Relaxed surfaces of PtP2S6 (C2)

Miller indices refer to the conventional cell with roughly a = 5.8 Å, b = 10.1 Å, c = 7.5 Å, beta = 104.8°. A slab's termination, or an adsorbate's site, needn't be the most stable one. Unless it was free, the lattice is the bulk crystal's, which may come from another functional.

A (001) slab (4 P, 2 Pt and 12 S atoms), relaxed in r2SCAN+rVV10:
18
Lattice="5.7812 0 0 -2.891 5.0064 0 0 0 23.7593" pbc="T T F"
S 3.947 0.008 7.087
S 0.923 1.602 7.084
S -1.965 3.423 7.082
P 0.004 3.345 7.579
Pt 0.005 0.006 8.652
P 0.007 3.346 9.74
S 1.841 0.007 10.23
S -0.919 1.597 10.22
S 1.98 3.419 10.221
S 2.878 1.802 13.53
S 0.12 3.398 13.539
S 2.883 4.983 13.538
P -0.931 1.721 14.019
Pt 1.96 3.393 15.107
P -0.932 1.724 16.181
S 1.037 1.799 16.675
S 3.797 3.39 16.677
S 1.039 4.984 16.673

A (001) slab (6 P, 3 Pt and 18 S atoms), relaxed in r2SCAN+rVV10 with the first 9 atoms held:
27
Lattice="5.7812 0 0 -2.891 5.0064 0 0 0 30.1294" pbc="T T F"
S 2.867 1.799 13.48
S 0.12 3.428 13.495
S -2.876 4.984 13.489
P -0.927 1.728 13.975
Pt 1.965 3.399 15.065
P -0.924 1.732 16.154
S 1.063 1.792 16.64
S 3.802 3.418 16.649
S 1.018 4.982 16.635
S 3.947 0.008 7.087
S 0.923 1.602 7.084
S -1.965 3.423 7.082
P 0.004 3.345 7.579
Pt 0.005 0.006 8.652
P 0.007 3.346 9.74
S 1.841 0.007 10.23
S -0.919 1.597 10.22
S 1.98 3.419 10.221
S 1.95 0.196 19.9
S -0.807 1.791 19.909
S 1.955 3.376 19.909
P 3.923 0.115 20.389
Pt 1.032 1.787 21.477
P 3.922 0.118 22.551
S 0.11 0.193 23.045
S 2.869 1.784 23.047
S 0.112 3.378 23.043
